Relaxed structures from a DFT study of an O vacancy in amorphous In-Ga oxide (In:Ga = 1:1)

They can include metastable forms and reference structures, such as a clean host or a free molecule. Learned potentials proposed many of the starting structures, and made any amorphous part.

A periodic cell (Ga36In36O107, charge +2), relaxed in HSE06:
179
Lattice="13.1988 0 0 0 13.1988 0 0 0 13.1988" pbc="T T T"
O 6.381 3.508 0.115
Ga 7.453 12.255 0.087
In 7.058 7.541 0.24
In 12.389 9.58 0.213
In 4.929 9.988 0.275
Ga 6.076 1.667 0.464
Ga 5.116 4.771 0.527
O 9.042 6.846 0.499
Ga 10.495 12.941 0.45
O 0.656 3.784 0.573
O 2.309 6.154 0.69
O 3.043 9.021 0.651
O 1.404 11.814 0.935
O 11.641 11.612 1.123
In 8.904 3.005 1.311
O 6.633 9.237 1.346
O 12.856 1.099 1.393
O 5.874 6.155 1.539
O 3.972 11.278 1.5
O 10.74 9.081 1.577
O 4.844 0.991 1.692
O 10.927 3.477 1.653
In 12.535 4.806 1.743
O 9.973 0.953 1.791
O 3.917 4.066 1.842
Ga 10.231 7.319 1.782
O 0.54 9.333 1.8
Ga 2.318 10.31 1.801
Ga 13.145 12.512 1.758
O 12.036 6.765 1.918
O 7.145 12.236 1.907
O 7.312 1.954 2.131
Ga 11.611 1.973 2.492
Ga 4.076 2.361 2.59
In 2.868 5.892 2.657
In 5.2 12.246 2.79
O 8.242 4.293 2.902
Ga 13.127 8.016 2.924
Ga 6.936 9.388 3.129
In 10.639 10.376 3.118
In 8.364 0.293 3.212
O 12.954 3.469 3.324
O 2.514 1.732 3.368
Ga 5.891 6.345 3.411
O 1.037 6.695 3.545
O 9.748 6.898 3.485
O 12.923 12.173 3.525
O 4.212 7.11 3.619
O 2.447 10.134 3.648
Ga 6.949 3.113 3.68
O 5.508 10.263 3.825
Ga 1.419 3.071 3.942
O 7.005 7.703 3.893
O 10.025 12.158 3.896
O 8.633 9.795 3.997
O 5.181 2.587 4.053
Ga 9.259 5.231 4.057
O 2.535 4.508 4.24
O 12.336 9.265 4.192
O 11.457 1.44 4.265
O 8.091 1.937 4.617
O 6.144 4.892 4.577
O 4.493 12.931 4.594
In 4.023 9.009 4.67
In 0.817 10.838 4.69
O 7.267 12.479 4.716
Ga 11.566 12.866 4.667
O 10.57 4.422 5.014
In 8.758 7.902 5.133
In 2.817 0.769 5.262
In 12.143 3.11 5.425
In 4.333 3.837 5.508
O 0.916 2.297 5.581
In 1.479 6.231 5.573
O 8.512 5.899 5.71
O 2.552 8.047 5.769
In 8.128 10.953 5.782
O 1.66 12.419 5.757
Ga 5.835 12.913 5.822
O 12.009 11.828 6.06
Ga 7.799 1.897 6.429
O 0.064 4.737 6.358
O 10.304 8.431 6.391
In 12.216 9.026 6.413
Ga 6.912 5.276 6.517
O 3.363 2.234 6.637
O 4.951 9.543 6.615
O 6.076 1.304 6.7
Ga 9.786 4.342 6.704
O 2.939 5.08 6.721
O 5.578 6.781 6.663
O 0.828 10.08 6.657
O 8.108 3.644 6.811
O 7.75 8.973 6.782
O 0.244 7.403 7.007
O 10.963 2.9 7.16
O 5.502 4.23 7.175
O 6.49 11.717 7.178
In 1.641 3.401 7.323
Ga 6.107 8.359 7.428
Ga 1.973 8.733 7.417
O 9.398 11.328 7.376
Ga 1.976 11.766 7.429
O 3.89 12.601 7.351
O 8.793 0.923 7.619
Ga 4.161 6.104 7.682
Ga 4.777 10.978 7.799
In 12.415 5.875 8.014
O 10.379 5.434 8.089
O 2.942 10.314 8.1
In 11.8 11.909 8.098
In 9.472 9.327 8.169
In 4.628 1.202 8.262
Ga 10.22 1.815 8.412
O 7.305 5.561 8.425
O 3.01 7.42 8.353
O 11.661 9.808 8.361
O 0.809 12.393 8.703
In 7.966 12.407 8.667
O 0.946 4.876 8.883
O 11.433 0.546 8.99
O 1.118 2.248 9.034
Ga 5.901 4.223 9.032
Ga 8.891 6.073 9.076
O 4.5 2.96 9.282
O 5.988 8.221 9.277
O 4.614 5.557 9.415
O 1.242 8.964 9.435
O 9.463 7.75 9.516
O 6.311 0.335 9.631
O 8.275 10.502 9.685
O 4.983 10.793 9.707
Ga 1.474 0.577 9.769
In 1.657 6.809 9.777
O 3.326 0.571 9.93
O 12.648 7.018 9.892
O 9.598 2.578 9.954
In 12.571 9.457 10.232
In 3.022 9.791 10.193
Ga 0.762 3.649 10.284
O 11.178 11.41 10.399
O 8.971 13.101 10.422
O 6.839 3.433 10.461
Ga 10.801 0.016 10.657
In 6.642 9.669 10.653
In 7.766 1.566 10.767
O 8.926 5.454 10.84
In 5.044 6.965 10.788
In 4.815 12.62 11.009
O 12.388 3.178 11.143
In 3.91 2.625 11.188
O 3.016 7.756 11.212
In 10.469 3.952 11.271
O 1.134 5.432 11.405
In 9.564 10.466 11.401
O 0.909 0.272 11.555
O 1.875 2.911 11.642
O 3.117 11.285 11.635
Ga 12.777 6.445 11.68
In 9.713 7.296 11.684
O 11.1 8.965 11.756
Ga 7.463 4.463 11.857
O 8.232 8.849 11.928
O 0.297 10.485 11.863
O 6.407 5.972 12.107
O 5.506 8.555 12.082
O 4.924 1.187 12.182
O 11.229 5.751 12.212
O 11.261 0.72 12.284
O 3.894 4.5 12.316
O 6.175 11.362 12.251
Ga 1.458 11.837 12.253
O 8.908 3.464 12.545
In 0.028 1.924 12.643
O 0.345 7.842 12.578
O 7.51 0.843 12.78
Ga 2.078 4.557 12.821
Ga 2.155 7.744 12.937
O 9.209 11.739 13.033

A periodic cell (Ga36In36O107, charge +2), relaxed in r2SCAN:
179
Lattice="13.1988 0 0 0 13.1988 0 0 0 13.1988" pbc="T T T"
O 6.376 3.518 0.136
Ga 7.419 12.243 0.134
In 12.393 9.53 0.165
In 7.022 7.558 0.266
In 4.888 9.988 0.266
Ga 6.059 1.68 0.493
Ga 5.104 4.788 0.507
O 8.988 6.777 0.514
Ga 10.45 12.945 0.491
O 0.653 3.754 0.591
O 2.269 6.124 0.694
O 3.028 8.979 0.659
O 1.344 11.777 0.902
O 11.601 11.6 1.184
In 8.886 3.049 1.316
O 6.616 9.293 1.327
O 12.835 1.085 1.42
O 10.721 9.024 1.441
O 3.895 11.327 1.417
O 5.811 6.18 1.559
O 4.815 0.977 1.703
O 10.927 3.487 1.651
O 9.945 0.958 1.836
O 3.878 4.025 1.794
In 12.574 4.8 1.798
Ga 10.189 7.288 1.777
O 0.531 9.309 1.786
Ga 2.293 10.295 1.761
Ga 13.137 12.506 1.769
O 11.998 6.746 1.926
O 7.124 12.231 1.973
O 7.284 1.992 2.146
Ga 11.602 1.989 2.513
Ga 4.045 2.346 2.609
In 2.855 5.816 2.658
In 5.116 12.241 2.754
O 8.229 4.359 2.887
Ga 13.125 7.971 2.901
In 10.699 10.354 2.951
Ga 6.952 9.532 3.104
In 8.332 0.352 3.229
O 12.96 3.401 3.338
Ga 5.86 6.389 3.425
O 2.549 1.621 3.452
O 0.991 6.601 3.505
O 9.705 6.982 3.51
O 13.017 12.149 3.545
O 2.525 10.122 3.595
Ga 6.929 3.182 3.685
O 4.147 7.056 3.685
O 8.683 9.845 3.817
O 5.461 10.312 3.777
O 6.893 7.819 3.902
O 10.164 12.128 3.892
O 5.174 2.602 4.047
Ga 1.411 2.939 4.008
Ga 9.229 5.302 4.066
O 2.507 4.418 4.229
O 12.378 9.243 4.15
O 11.427 1.437 4.286
O 8.074 2.006 4.621
O 6.147 4.921 4.57
In 4.062 8.98 4.691
In 0.897 10.722 4.652
O 4.702 12.879 4.659
Ga 11.729 12.892 4.672
O 7.644 12.459 4.908
O 10.54 4.456 5.005
In 8.615 8.017 5.13
In 2.989 0.624 5.355
In 12.108 3.131 5.443
In 4.296 3.835 5.495
O 0.836 2.252 5.647
In 1.426 6.242 5.564
In 9.166 11.2 5.577
O 8.488 5.975 5.712
O 2.414 8.127 5.713
O 1.593 12.4 5.715
Ga 6.097 12.757 5.843
O 10.109 9.202 6.051
O 11.759 11.824 6.112
Ga 7.764 1.935 6.436
O 0.034 4.753 6.353
In 12.121 9.091 6.38
Ga 6.873 5.32 6.514
O 3.356 2.228 6.632
O 5.492 6.779 6.635
O 4.919 9.522 6.625
O 6.085 1.229 6.683
Ga 9.746 4.382 6.699
O 2.887 5.077 6.696
O 0.736 10.125 6.677
O 8.066 3.694 6.809
O 0.091 7.431 6.949
O 7.767 8.668 6.994
O 10.938 2.969 7.2
O 5.477 4.226 7.158
In 1.622 3.37 7.324
O 6.386 11.706 7.341
Ga 1.894 8.751 7.413
Ga 1.865 11.765 7.425
O 3.72 12.621 7.361
Ga 6.048 8.323 7.482
O 8.765 0.962 7.628
O 9.45 11.458 7.607
Ga 4.105 6.088 7.671
Ga 4.697 10.99 7.794
O 10.309 5.535 8.044
In 12.377 5.856 8.017
O 2.879 10.311 8.082
In 4.623 1.166 8.247
In 9.328 9.384 8.226
In 11.668 11.895 8.198
O 2.931 7.401 8.29
Ga 10.19 1.843 8.424
O 7.226 5.591 8.441
O 11.552 9.723 8.365
O 0.723 12.373 8.729
In 7.869 12.449 8.697
O 0.922 4.857 8.876
O 11.414 0.603 9.042
O 1.085 2.23 9.043
Ga 5.845 4.216 9.02
Ga 8.817 6.118 9.075
O 4.44 2.952 9.234
O 5.843 8.201 9.328
O 4.524 5.533 9.409
O 1.199 8.931 9.395
O 9.443 7.769 9.541
O 6.256 0.382 9.679
O 8.188 10.524 9.737
O 4.909 10.799 9.726
Ga 1.433 0.558 9.772
In 1.639 6.771 9.771
O 12.609 6.986 9.903
O 3.288 0.573 9.96
O 9.537 2.61 9.953
In 12.517 9.373 10.199
In 2.981 9.779 10.184
Ga 0.746 3.629 10.29
O 11.137 11.432 10.403
O 6.752 3.443 10.481
O 8.922 13.109 10.476
Ga 10.753 0.048 10.689
In 6.564 9.653 10.671
In 7.733 1.592 10.825
O 8.876 5.457 10.836
In 4.973 6.908 10.829
In 4.768 12.618 11.04
O 12.364 3.166 11.144
In 3.904 2.619 11.164
O 2.962 7.736 11.209
In 10.443 3.955 11.269
O 1.109 5.394 11.408
In 9.515 10.475 11.423
O 0.847 0.257 11.555
O 1.863 2.891 11.655
Ga 12.749 6.393 11.69
In 9.674 7.291 11.702
O 11.057 8.959 11.734
O 3.08 11.26 11.661
O 0.278 10.443 11.811
Ga 7.438 4.471 11.855
O 8.186 8.837 11.954
O 6.364 5.957 12.149
O 5.453 8.522 12.109
O 4.916 1.204 12.208
O 11.188 5.738 12.239
Ga 1.408 11.819 12.224
O 11.221 0.726 12.331
O 3.887 4.539 12.277
O 6.15 11.367 12.269
O 8.868 3.42 12.519
O 0.317 7.804 12.572
In -0.001 1.918 12.661
O 7.501 0.834 12.841
Ga 2.073 4.523 12.826
Ga 2.13 7.712 12.942
O 9.18 11.715 13.099

A periodic cell (Ga36In36O107, charge +2), relaxed in HSE06:
179
Lattice="13.1988 0 0 0 13.1988 0 0 0 13.1988" pbc="T T T"
O 6.353 3.516 0.119
Ga 7.413 12.26 0.111
In 7.026 7.546 0.248
In 12.402 9.512 0.163
In 4.908 9.976 0.277
Ga 6.04 1.685 0.477
Ga 5.083 4.772 0.522
O 9.001 6.819 0.504
Ga 10.449 12.93 0.499
O 0.631 3.759 0.584
O 3.034 8.991 0.63
O 2.285 6.122 0.702
O 1.336 11.766 0.899
O 11.592 11.595 1.206
In 8.886 3.06 1.337
O 6.616 9.261 1.325
O 12.822 1.075 1.41
O 3.905 11.31 1.419
O 5.831 6.162 1.546
O 10.765 9.011 1.471
O 4.819 0.992 1.713
O 10.921 3.459 1.686
O 3.885 4.035 1.833
In 12.56 4.765 1.817
Ga 10.203 7.283 1.78
O 0.539 9.284 1.772
Ga 2.295 10.283 1.752
Ga 13.134 12.498 1.771
O 9.936 0.925 1.856
O 12.004 6.71 1.947
O 7.109 12.256 1.948
O 7.287 2.007 2.141
Ga 11.597 1.957 2.528
Ga 4.049 2.35 2.631
In 2.847 5.819 2.674
In 5.117 12.234 2.744
O 8.238 4.349 2.913
Ga 13.129 7.965 2.903
In 10.724 10.338 2.975
Ga 6.944 9.497 3.103
In 8.304 0.358 3.216
O 12.968 3.391 3.352
Ga 5.863 6.381 3.412
O 2.558 1.635 3.487
O 1.006 6.617 3.528
O 9.708 6.97 3.506
O 13.024 12.156 3.55
O 2.509 10.102 3.588
Ga 6.929 3.182 3.696
O 4.159 7.068 3.651
O 8.675 9.829 3.813
O 5.453 10.289 3.754
O 6.91 7.796 3.898
O 10.18 12.079 3.943
Ga 1.415 2.947 4.039
O 5.175 2.616 4.064
Ga 9.233 5.301 4.083
O 12.391 9.25 4.146
O 2.512 4.425 4.244
O 11.445 1.419 4.299
O 8.053 1.985 4.622
O 6.144 4.926 4.572
O 4.712 12.876 4.645
In 4.052 8.976 4.68
In 0.909 10.744 4.65
Ga 11.731 12.873 4.694
O 7.627 12.451 4.881
O 10.541 4.452 5.019
In 8.629 8.008 5.125
In 3.02 0.624 5.362
In 12.101 3.129 5.453
In 4.291 3.834 5.511
In 1.419 6.245 5.58
In 9.101 11.161 5.558
O 0.821 2.278 5.672
O 8.491 5.982 5.717
O 2.448 8.097 5.729
O 1.643 12.394 5.71
Ga 6.096 12.761 5.84
O 10.124 9.195 6.042
O 11.855 11.832 6.142
Ga 7.757 1.935 6.438
O 0.027 4.765 6.361
In 12.134 9.123 6.381
Ga 6.872 5.321 6.512
O 3.347 2.229 6.636
O 4.915 9.529 6.618
O 6.082 1.224 6.688
Ga 9.749 4.375 6.708
O 2.882 5.073 6.71
O 5.497 6.78 6.655
O 0.769 10.111 6.655
O 8.066 3.696 6.779
O 0.076 7.444 6.936
O 7.771 8.702 6.964
O 10.918 2.949 7.196
O 5.474 4.233 7.163
In 1.61 3.382 7.332
O 6.392 11.705 7.331
Ga 1.917 8.751 7.409
Ga 1.871 11.768 7.424
O 3.737 12.624 7.371
Ga 6.057 8.338 7.463
O 8.743 0.976 7.649
O 9.441 11.455 7.566
Ga 4.105 6.086 7.676
Ga 4.701 10.993 7.794
O 10.325 5.522 8.048
In 12.382 5.878 8.012
O 2.882 10.315 8.084
In 9.332 9.39 8.21
In 11.658 11.904 8.198
In 4.624 1.171 8.254
O 2.92 7.389 8.3
Ga 10.177 1.843 8.44
O 7.245 5.578 8.431
O 11.559 9.742 8.365
O 0.733 12.388 8.719
In 7.87 12.442 8.684
O 0.9 4.866 8.887
O 11.391 0.593 9.047
O 1.081 2.244 9.045
Ga 5.855 4.223 9.026
Ga 8.829 6.117 9.068
O 4.476 2.941 9.264
O 5.872 8.221 9.312
O 4.547 5.545 9.413
O 1.205 8.943 9.406
O 9.448 7.774 9.512
O 6.242 0.365 9.672
O 8.196 10.527 9.727
O 4.903 10.797 9.728
Ga 1.429 0.569 9.768
In 1.635 6.783 9.779
O 12.624 7.004 9.896
O 3.281 0.588 9.956
O 9.544 2.599 9.982
In 12.518 9.378 10.194
In 2.976 9.788 10.181
Ga 0.722 3.635 10.293
O 11.108 11.434 10.395
O 6.793 3.448 10.469
O 8.901 13.119 10.451
Ga 10.726 0.044 10.693
In 6.569 9.67 10.662
In 7.704 1.581 10.794
O 8.879 5.47 10.827
In 4.998 6.941 10.802
In 4.75 12.619 11.034
In 3.871 2.604 11.168
O 12.347 3.177 11.161
O 2.977 7.736 11.201
In 10.429 3.967 11.278
O 1.106 5.407 11.408
In 9.517 10.464 11.417
O 0.842 0.267 11.553
O 1.84 2.896 11.649
O 3.044 11.281 11.623
Ga 12.75 6.408 11.681
In 9.672 7.298 11.685
O 11.061 8.956 11.728
O 0.238 10.46 11.813
Ga 7.431 4.476 11.859
O 8.191 8.84 11.93
O 6.363 5.97 12.123
O 5.467 8.539 12.094
O 4.888 1.194 12.203
O 11.184 5.759 12.2
Ga 1.385 11.822 12.219
O 11.212 0.704 12.333
O 3.865 4.492 12.308
O 6.136 11.372 12.269
O 8.879 3.496 12.568
O 0.334 7.804 12.567
In 13.184 1.916 12.655
O 7.478 0.848 12.813
Ga 2.054 4.526 12.826
Ga 2.146 7.701 12.937
O 9.171 11.728 13.069

A periodic cell (Ga36In36O107), relaxed in r2SCAN:
179
Lattice="13.1988 0 0 0 13.1988 0 0 0 13.1988" pbc="T T T"
O 6.402 3.515 0.078
Ga 7.459 12.261 0.113
In 6.971 7.564 0.218
In 12.368 9.542 0.238
In 4.801 10.055 0.226
Ga 5.112 4.769 0.444
Ga 10.513 13 0.413
Ga 6.078 1.676 0.5
O 8.95 6.851 0.529
O 0.714 3.83 0.566
O 2.577 6.148 0.559
O 2.923 9.069 0.689
O 1.402 11.842 1.107
O 11.632 11.704 1.222
In 8.907 3.07 1.263
O 6.514 9.255 1.339
O 12.818 1.172 1.374
O 5.81 6.143 1.52
O 10.936 3.606 1.614
O 10.641 9.165 1.637
O 4.866 0.92 1.729
O 9.937 1.066 1.693
O 3.978 11.213 1.674
O 3.966 3.948 1.763
In 12.655 4.896 1.799
O 11.929 6.809 1.789
Ga 10.156 7.393 1.785
Ga 2.271 10.305 1.931
O 7.164 12.229 1.927
Ga 13.124 12.616 1.87
O 0.412 9.362 2.013
O 7.285 2.011 2.117
Ga 11.56 2.068 2.448
Ga 4.052 2.275 2.62
In 2.986 5.746 2.569
O 8.196 4.349 2.855
Ga 13.166 7.776 2.874
In 5.251 12.24 2.902
O 1.001 6.2 3.044
Ga 6.907 9.341 3.095
In 10.498 10.532 3.121
In 8.334 0.382 3.206
O 2.456 1.653 3.348
O 12.939 3.449 3.312
Ga 5.871 6.34 3.392
O 9.732 6.947 3.506
O 4.187 7.114 3.588
Ga 6.897 3.167 3.664
O 13.045 12.559 3.68
O 2.421 10.164 3.778
O 9.94 12.362 3.849
Ga 1.407 3.047 3.898
O 7.014 7.667 3.869
Ga 9.218 5.269 4.023
O 8.548 9.823 4.01
O 5.601 10.24 4.009
O 5.166 2.522 4.076
O 11.287 1.566 4.204
O 2.617 4.391 4.188
O 6.095 4.873 4.54
O 8.048 2.014 4.621
O 7.019 12.575 4.636
O 4.272 12.88 4.644
O 12.96 7.801 4.674
In 4.011 8.97 4.725
O 11.83 10.365 4.746
In 0.702 10.873 4.684
Ga 11.484 12.995 4.741
O 10.505 4.458 5.004
In 8.778 7.923 5.169
In 2.583 0.728 5.316
In 12.086 3.137 5.377
In 1.196 6.351 5.419
In 4.266 3.808 5.504
O 0.873 2.313 5.568
O 8.438 5.898 5.691
In 7.667 10.872 5.699
O 2.557 7.949 5.793
Ga 5.644 13.021 5.83
O 1.333 12.486 5.978
O 13.165 4.791 6.299
In 12.185 8.904 6.324
Ga 7.741 1.927 6.426
Ga 6.849 5.29 6.509
O 3.294 2.203 6.648
O 5.468 6.779 6.628
O 10.276 8.227 6.572
O 4.93 9.541 6.648
O 6.011 1.36 6.728
Ga 9.727 4.372 6.696
O 2.839 5.109 6.657
O 0.795 10.085 6.685
O 7.676 8.946 6.788
O 8.065 3.655 6.877
O 5.482 4.19 7.136
O 10.952 2.948 7.159
O 9.141 11.333 7.178
O 6.341 11.787 7.173
In 11.155 12.161 7.195
In 1.602 3.423 7.309
O 0.308 7.425 7.294
Ga 1.894 8.69 7.403
O 3.765 12.606 7.386
Ga 6.05 8.308 7.46
Ga 1.812 11.665 7.535
O 8.768 0.916 7.568
Ga 3.994 6.159 7.634
Ga 4.676 10.986 7.817
In 12.337 5.831 8.03
O 10.285 5.43 8.113
O 11.541 10.248 8.142
O 2.908 10.26 8.123
In 9.464 9.384 8.171
In 4.534 1.212 8.273
Ga 10.205 1.824 8.371
O 7.228 5.641 8.404
O 2.96 7.491 8.436
In 7.873 12.438 8.657
O 11.309 0.402 8.836
O 0.925 4.805 8.836
O 1.085 2.146 9.04
Ga 5.822 4.248 8.991
Ga 8.822 6.142 9.068
O 0.937 12.135 9.109
O 4.406 2.997 9.247
O 4.545 5.584 9.344
O 5.937 8.22 9.297
O 9.389 7.809 9.549
O 1.105 9.085 9.517
O 6.271 0.383 9.637
In 1.459 6.905 9.74
O 8.281 10.537 9.686
O 4.947 10.825 9.724
Ga 1.49 0.545 9.897
O 9.598 2.591 9.912
O 12.528 6.823 9.909
In 12.783 10.439 9.934
O 3.342 0.586 10.016
Ga 0.754 3.628 10.249
In 2.955 9.822 10.244
O 6.78 3.455 10.411
O 8.922 13.127 10.393
Ga 10.759 0.033 10.579
In 6.616 9.675 10.649
O 11.156 11.451 10.722
In 7.781 1.62 10.797
O 8.865 5.478 10.829
In 4.921 6.964 10.773
In 4.85 12.635 11.046
O 12.376 3.173 11.102
In 3.911 2.604 11.176
In 10.463 3.981 11.23
O 2.924 7.805 11.193
O 1.108 5.459 11.383
In 9.551 10.393 11.506
O 1.863 2.918 11.609
O 0.977 0.286 11.705
Ga 12.719 6.463 11.719
In 9.702 7.294 11.716
Ga 7.431 4.487 11.804
O 3.2 11.264 11.8
O 8.133 8.834 11.945
O 11.025 8.927 11.919
O 0.372 10.538 11.96
O 6.328 5.973 12.088
O 5.402 8.575 12.072
O 11.234 0.782 12.212
O 4.91 1.197 12.241
O 3.922 4.486 12.213
O 11.176 5.721 12.251
O 6.184 11.366 12.263
O 8.864 3.406 12.448
Ga 1.532 11.861 12.434
In 0.01 1.983 12.655
Ga 2.099 4.585 12.742
O 0.319 7.772 12.734
O 7.497 0.844 12.79
Ga 2.146 7.74 12.937
O 9.212 11.759 13.077

A periodic cell (Ga36In36O107), relaxed in r2SCAN:
179
Lattice="13.1988 0 0 0 13.1988 0 0 0 13.1988" pbc="T T T"
O 6.385 3.518 0.068
Ga 7.443 12.267 0.109
In 6.969 7.565 0.215
In 12.359 9.521 0.246
In 4.798 10.058 0.216
Ga 5.097 4.771 0.447
Ga 10.5 13.005 0.42
Ga 6.064 1.682 0.489
O 2.583 6.15 0.549
O 8.948 6.851 0.515
O 0.706 3.828 0.56
O 2.92 9.069 0.683
O 1.381 11.838 1.099
O 11.608 11.707 1.246
In 8.906 3.064 1.269
O 6.51 9.259 1.329
O 12.812 1.17 1.377
O 5.804 6.143 1.519
O 10.935 3.599 1.62
O 10.623 9.162 1.613
O 3.965 11.231 1.641
O 4.853 0.929 1.707
O 9.929 1.061 1.709
O 3.949 3.946 1.765
In 12.655 4.888 1.809
O 11.916 6.803 1.782
Ga 10.145 7.387 1.781
Ga 2.272 10.313 1.916
O 7.153 12.228 1.924
Ga 13.113 12.616 1.873
O 0.399 9.356 2.021
O 7.275 2.014 2.109
Ga 11.557 2.064 2.461
Ga 4.043 2.266 2.623
In 2.976 5.737 2.563
O 8.194 4.356 2.851
Ga 13.159 7.761 2.867
In 5.239 12.245 2.891
O 0.988 6.185 3.014
Ga 6.888 9.354 3.092
In 10.488 10.542 3.094
In 8.309 0.378 3.217
O 12.936 3.436 3.322
O 2.455 1.652 3.365
Ga 5.861 6.342 3.39
O 9.719 6.95 3.503
O 4.172 7.102 3.591
Ga 6.897 3.172 3.656
O 13.032 12.554 3.686
O 2.413 10.166 3.762
Ga 1.403 3.032 3.918
O 6.996 7.677 3.862
O 9.914 12.349 3.887
Ga 9.219 5.269 4.025
O 8.538 9.829 3.993
O 5.557 10.239 3.972
O 5.164 2.547 4.063
O 11.283 1.554 4.216
O 2.587 4.406 4.208
O 6.097 4.883 4.546
O 8.072 2.028 4.6
In 0.684 10.853 4.644
O 4.272 12.927 4.581
O 12.957 7.755 4.668
In 4.002 8.972 4.713
O 11.824 10.325 4.715
O 6.986 12.583 4.655
Ga 11.472 12.985 4.756
O 10.511 4.461 5.004
In 8.75 7.928 5.16
In 2.604 0.707 5.349
In 12.084 3.127 5.386
In 1.212 6.322 5.413
In 4.264 3.817 5.5
O 0.867 2.289 5.583
O 8.439 5.9 5.69
In 7.738 10.922 5.69
O 2.539 7.958 5.774
Ga 5.576 12.986 5.886
O 1.354 12.444 5.987
O 13.171 4.775 6.306
In 12.155 8.855 6.294
Ga 7.756 1.919 6.403
Ga 6.85 5.288 6.504
O 3.298 2.223 6.648
O 5.481 6.794 6.625
O 10.253 8.21 6.567
O 6.042 1.367 6.704
Ga 9.726 4.375 6.695
O 2.838 5.129 6.665
O 4.89 9.54 6.65
O 0.734 10.04 6.659
O 7.677 8.967 6.772
O 8.066 3.653 6.865
O 5.469 4.208 7.141
O 10.952 2.955 7.165
O 9.191 11.33 7.187
O 6.422 11.727 7.197
In 11.181 12.149 7.229
O 4.021 12.692 7.22
In 1.607 3.42 7.311
O 0.315 7.408 7.287
Ga 6.052 8.338 7.445
Ga 1.888 8.677 7.388
Ga 1.551 11.552 7.546
O 8.786 0.91 7.552
Ga 4.01 6.173 7.627
Ga 4.673 11.012 7.787
In 12.344 5.821 8.034
O 10.289 5.429 8.115
O 2.868 10.358 8.079
In 9.458 9.378 8.169
O 11.543 10.216 8.164
In 4.59 1.251 8.266
Ga 10.201 1.826 8.371
O 7.228 5.633 8.404
O 2.98 7.525 8.429
In 7.883 12.44 8.652
O 11.311 0.411 8.844
O 0.933 4.805 8.84
O 1.07 2.143 9.035
Ga 5.821 4.265 8.995
Ga 8.82 6.135 9.068
O 0.825 12.132 9.125
O 4.393 3.018 9.252
O 4.537 5.599 9.344
O 5.95 8.227 9.285
O 9.388 7.803 9.545
O 1.112 9.096 9.485
O 6.277 0.393 9.64
In 1.479 6.9 9.731
O 8.286 10.539 9.688
O 4.924 10.821 9.699
Ga 1.474 0.533 9.877
O 3.33 0.547 9.942
O 9.591 2.594 9.912
O 12.548 6.842 9.902
In 12.717 10.342 9.999
Ga 0.749 3.621 10.248
In 2.958 9.835 10.21
O 6.773 3.46 10.412
O 8.922 13.132 10.392
Ga 10.76 0.041 10.583
In 6.614 9.685 10.637
O 11.143 11.46 10.74
In 7.775 1.623 10.793
O 8.858 5.479 10.831
In 4.927 6.98 10.766
In 4.834 12.636 11.023
O 12.369 3.174 11.103
In 3.903 2.609 11.175
In 10.455 3.981 11.233
O 2.921 7.815 11.181
O 1.111 5.457 11.378
In 9.537 10.404 11.512
O 1.857 2.912 11.607
O 0.976 0.284 11.694
Ga 12.725 6.459 11.709
In 9.703 7.302 11.705
Ga 7.423 4.49 11.808
O 3.183 11.266 11.779
O 8.134 8.838 11.942
O 11.045 8.94 11.871
O 0.361 10.52 11.977
O 6.322 5.98 12.084
O 5.403 8.586 12.06
O 11.229 0.785 12.222
O 4.893 1.19 12.221
O 3.914 4.483 12.213
O 11.174 5.73 12.231
O 6.177 11.372 12.245
Ga 1.519 11.858 12.424
O 8.858 3.409 12.454
In 0.006 1.979 12.655
Ga 2.093 4.584 12.743
O 0.318 7.767 12.733
O 7.484 0.848 12.785
Ga 2.148 7.74 12.927
O 9.199 11.765 13.085
